Relaxed structures: R-3m AgInO2(01-12) on F-43m SiC(110)

3 cells of AgInO2(01-12) on 5 of SiC(110), with [20-2-1] along [1-11]; the film is strained by +4.9% and −1.4% in the plane and −1.5% along its normal. The learned potential PET-MAD placed the film on the substrate, for up to three pairs of terminations. DFT then relaxed up to 6 Å on each side of the interface, with the rest of the substrate held and the rest of the film rigid, and the same atoms of each slab alone.

The interface (27 Ag, 60 C, 27 In, 54 O and 60 Si atoms), relaxed in r2SCAN+rVV10:
228
Lattice="-6.1523 4.3503 0 -3.0762 -8.7007 0 0 0 56" pbc="T T F"
C -3.079 -7.572 7.508
C -6.155 -3.221 7.508
C -3.079 -3.221 7.508
C -6.155 1.129 7.508
C -3.079 1.129 7.508
Si -4.618 -6.748 7.745
Si -7.694 -2.398 7.745
Si -4.618 -2.398 7.745
Si -1.542 -2.398 7.745
Si -4.618 1.952 7.745
Si -3.077 -8.698 8.977
C -7.692 -5.41 9.015
C -4.616 -5.41 9.015
Si -6.153 -4.348 8.977
Si -3.077 -4.348 8.977
C -7.692 -1.059 9.015
C -4.616 -1.059 9.015
C -1.54 -1.059 9.015
Si -6.153 0.003 8.977
Si -3.077 0.003 8.977
C -3.078 -7.616 10.559
Si -4.616 -6.528 10.585
C -6.154 -3.266 10.559
C -3.078 -3.266 10.559
Si -7.692 -2.178 10.585
Si -4.616 -2.178 10.585
Si -1.539 -2.178 10.585
C -6.154 1.084 10.559
C -3.078 1.085 10.559
Si -4.616 2.173 10.585
Si -3.077 -8.698 12.1
C -7.692 -5.434 12.104
C -4.616 -5.434 12.104
Si -6.153 -4.348 12.1
Si -3.077 -4.348 12.1
C -7.692 -1.084 12.104
C -4.616 -1.084 12.104
C -1.54 -1.084 12.104
Si -6.153 0.002 12.1
Si -3.077 0.002 12.1
C -3.076 -7.613 13.638
Si -4.614 -6.526 13.638
C -6.152 -3.263 13.638
C -3.076 -3.263 13.638
Si -7.69 -2.175 13.638
Si -4.614 -2.175 13.638
Si -1.538 -2.175 13.638
C -6.152 1.088 13.638
C -3.076 1.088 13.638
Si -4.614 2.175 13.638
C -4.614 -5.438 15.176
Si -6.152 -4.35 15.176
Si -3.076 -4.35 15.176
C -7.69 -1.088 15.176
C -4.614 -1.088 15.176
C -1.538 -1.088 15.176
Si -6.152 0 15.176
Si -3.076 0 15.176
Si 0 0 15.176
C -4.614 3.263 15.176
C -3.076 -7.613 16.715
Si -4.614 -6.526 16.715
C -6.152 -3.263 16.715
C -3.076 -3.263 16.715
Si -7.69 -2.175 16.715
Si -4.614 -2.175 16.715
Si -1.538 -2.175 16.715
C -6.152 1.088 16.715
C -3.076 1.088 16.715
Si -4.614 2.175 16.715
C -4.614 -5.438 18.253
Si -6.152 -4.35 18.253
Si -3.076 -4.35 18.253
C -7.69 -1.088 18.253
C -4.614 -1.088 18.253
C -1.538 -1.088 18.253
Si -6.152 0 18.253
Si -3.076 0 18.253
Si 0 0 18.253
C -4.614 3.263 18.253
C -3.074 -7.616 19.798
Si -4.616 -6.531 19.795
C -6.152 -3.257 19.773
C -3.077 -3.253 19.783
Si -7.693 -2.178 19.791
Si -4.615 -2.169 19.793
Si -1.535 -2.165 19.796
C -6.154 1.091 19.791
C -3.075 1.083 19.804
Si -4.612 2.178 19.802
C -4.624 -5.449 21.328
Si -6.158 -4.354 21.294
Si -3.091 -4.361 21.292
Si -9.222 -4.349 21.349
C -7.7 -1.083 21.334
C -4.608 -1.073 21.337
C -1.526 -1.09 21.335
Si -6.151 -0.006 21.313
C -4.612 3.252 21.339
Si -3.061 0.007 21.363
C -6.156 -3.225 22.78
C -3.078 -3.212 22.827
C -3.085 -7.595 22.902
Si -4.621 -6.523 22.923
Si -7.701 -2.193 22.889
Si -4.63 -2.178 22.868
Si -1.52 -2.18 22.883
C -6.127 1.091 22.87
C -3.069 1.076 22.935
Si -4.583 2.171 22.926
Si -3.099 -4.497 24.104
Si -6.187 -4.345 24.244
Si -6.136 -0.167 24.208
C -1.527 -1.106 24.342
C -7.668 -5.402 24.351
C -4.63 -5.322 24.357
C -7.706 -0.992 24.37
Si -6.148 4.28 24.377
C -4.601 -1.125 24.464
Si -3.049 -0.068 24.463
O -6.424 -3.316 25.52
O -3.098 -8.178 25.933
O -2.991 0.487 26.016
Ag -4.36 -6.461 26.44
In -4.734 -2.769 26.527
In -7.481 -4.943 26.635
In -1.551 -1.339 26.55
Ag -7.874 -1.062 26.626
Ag -5.237 0.256 26.617
O -2.738 -3.105 27.035
O -5.787 2.271 27.293
O -5.483 -4.852 27.374
O -7.953 -3.928 28.612
O -4.972 -2.34 28.632
O -1.839 -0.934 28.652
Ag -2.821 -6.489 29.115
In -2.853 -2.81 29.214
Ag -6.023 -0.67 29.229
In -5.887 -4.293 29.306
Ag -2.81 0.799 29.272
In -5.928 2.967 29.294
O -3.755 -4.708 29.835
O -6.95 1.068 29.838
O -3.834 2.506 29.865
O -6.111 -3.859 31.368
O -3.035 -2.409 31.368
O -6.111 3.391 31.368
Ag -4.02 -7.919 31.937
In -7.096 -5.744 31.939
In -4.02 -4.294 31.939
Ag -7.096 -2.119 31.937
Ag -4.02 -0.668 31.937
In -7.096 1.506 31.939
O -5.004 -6.179 32.509
O -1.927 -4.729 32.509
O -5.004 1.072 32.509
O -7.268 -5.303 34.044
O -4.192 -3.853 34.044
O -1.116 -2.402 34.044
In -5.177 -5.738 34.615
In -2.101 -4.288 34.615
Ag -8.253 -3.562 34.614
Ag -5.177 -2.112 34.614
Ag -2.101 -0.662 34.614
In -5.177 1.513 34.615
O -3.085 -6.172 35.186
O -6.161 -0.372 35.186
O -3.085 1.079 35.186
O -5.349 -5.296 36.721
O -2.273 -3.846 36.721
O -5.349 1.955 36.721
In -3.258 -5.731 37.292
Ag -6.334 -3.555 37.29
Ag -3.258 -2.105 37.29
In -6.334 0.07 37.292
In -3.258 1.52 37.292
Ag -6.334 3.696 37.29
O -4.242 -7.616 37.863
O -7.318 -1.815 37.863
O -4.242 -0.365 37.863
O -3.43 -5.289 39.398
O -6.506 0.511 39.398
O -3.43 1.961 39.398
In -4.415 -7.174 39.969
Ag -7.491 -4.998 39.967
Ag -4.415 -3.548 39.967
Ag -1.339 -2.098 39.967
In -7.491 -1.374 39.969
In -4.415 0.076 39.969
O -8.475 -3.258 40.539
O -5.399 -1.808 40.539
O -2.323 -0.358 40.539
O -4.587 -6.733 42.075
O -7.663 -0.932 42.075
O -4.587 0.518 42.075
Ag -5.572 -4.992 42.644
Ag -2.496 -3.542 42.644
In -8.648 -2.817 42.646
In -5.572 -1.367 42.646
In -2.496 0.083 42.646
Ag -5.572 2.259 42.644
O -6.556 -3.252 43.216
O -3.48 -1.802 43.216
O -0.404 -0.351 43.216
O -2.692 -6.747 44.745
O -5.768 -0.947 44.745
O -2.692 0.503 44.745
Ag -3.683 -4.995 45.243
Ag -6.759 0.805 45.243
Ag -3.683 2.255 45.243
In -6.765 -2.812 45.329
In -3.689 -1.362 45.329
In -0.613 0.088 45.329
O -7.748 -4.707 45.799
O -4.672 -3.257 45.799
O -1.596 -1.807 45.799
O -6.932 -2.477 47.48
O -3.856 -1.027 47.48
O -0.78 0.423 47.48
Ag -4.872 -6.468 47.858
Ag -1.796 -5.018 47.858
In -7.84 -4.477 47.922
In -4.764 -3.027 47.922
In -1.688 -1.577 47.922
Ag -4.872 0.782 47.858
O -5.831 -4.733 48.516
O -2.755 -3.283 48.516
O -5.831 2.517 48.516

The strained slab of R-3m AgInO2(01-12) alone (27 Ag, 27 In and 54 O atoms), relaxed in r2SCAN+rVV10:
108
Lattice="-6.1523 4.3503 0 -3.0762 -8.7007 0 0 0 35.84" pbc="T T F"
O -3.776 -8.143 6.71
O -6.853 -2.342 6.71
O -3.776 -0.892 6.71
In -7.916 -4.054 7.292
In -4.84 -2.604 7.292
In -1.764 -1.154 7.292
Ag -4.73 -6.41 7.372
Ag -7.806 -0.609 7.372
Ag -4.73 0.842 7.372
O -5.748 -4.602 7.731
O -2.672 -3.151 7.731
O -5.748 2.649 7.731
O -8.01 -3.82 9.408
O -4.934 -2.37 9.408
O -1.857 -0.92 9.408
In -5.917 -4.265 9.887
In -2.841 -2.814 9.887
In -5.917 2.986 9.887
Ag -2.844 -6.434 9.968
Ag -5.92 -0.634 9.968
Ag -2.842 0.817 9.968
O -3.835 -4.684 10.458
O -6.911 1.117 10.458
O -3.835 2.567 10.458
O -6.119 -3.833 11.996
O -3.043 -2.383 11.996
O -6.119 3.418 11.996
Ag -4.028 -7.892 12.565
In -7.104 -5.718 12.567
In -4.027 -4.268 12.567
Ag -7.104 -2.092 12.565
Ag -4.028 -0.642 12.565
In -7.104 1.533 12.567
O -5.011 -6.152 13.138
O -1.935 -4.702 13.138
O -5.011 1.098 13.138
O -7.276 -5.276 14.673
O -4.2 -3.826 14.673
O -1.124 -2.376 14.673
In -5.184 -5.711 15.244
In -2.108 -4.261 15.244
Ag -8.261 -3.535 15.242
Ag -5.185 -2.085 15.242
Ag -2.109 -0.635 15.242
In -5.184 1.54 15.244
O -3.092 -6.146 15.814
O -6.168 -0.345 15.814
O -3.092 1.105 15.814
O -5.357 -5.269 17.35
O -2.281 -3.819 17.35
O -5.357 1.981 17.35
In -3.265 -5.704 17.921
Ag -6.342 -3.529 17.919
Ag -3.266 -2.078 17.919
In -6.342 0.096 17.921
In -3.265 1.546 17.921
Ag -6.342 3.722 17.919
O -4.249 -7.589 18.491
O -7.326 -1.788 18.491
O -4.249 -0.338 18.491
O -3.438 -5.263 20.027
O -6.514 0.538 20.027
O -3.438 1.988 20.027
In -4.423 -7.148 20.598
Ag -7.499 -4.972 20.596
Ag -4.423 -3.522 20.596
Ag -1.347 -2.072 20.596
In -7.499 -1.347 20.598
In -4.423 0.103 20.598
O -8.483 -3.232 21.168
O -5.407 -1.782 21.168
O -2.33 -0.332 21.168
O -4.595 -6.706 22.704
O -7.671 -0.906 22.704
O -4.595 0.545 22.704
Ag -5.58 -4.965 23.273
Ag -2.504 -3.515 23.273
In -8.656 -2.791 23.275
In -5.58 -1.34 23.275
In -2.504 0.11 23.275
Ag -5.58 2.285 23.273
O -6.564 -3.225 23.845
O -3.488 -1.775 23.845
O -0.411 -0.325 23.845
O -2.7 -6.721 25.374
O -5.776 -0.92 25.374
O -2.7 0.53 25.374
Ag -3.691 -4.969 25.872
Ag -6.767 0.832 25.872
Ag -3.691 2.282 25.872
In -6.773 -2.785 25.957
In -3.697 -1.335 25.957
In -0.621 0.115 25.957
O -7.756 -4.681 26.428
O -4.68 -3.231 26.428
O -1.604 -1.781 26.428
O -6.94 -2.451 28.108
O -3.864 -1.001 28.108
O -0.788 0.45 28.108
Ag -4.88 -6.442 28.486
Ag -1.804 -4.992 28.486
Ag -4.88 0.809 28.486
In -7.848 -4.451 28.55
In -4.772 -3 28.55
In -1.696 -1.55 28.55
O -5.839 -4.707 29.145
O -2.763 -3.257 29.145
O -5.839 2.544 29.145
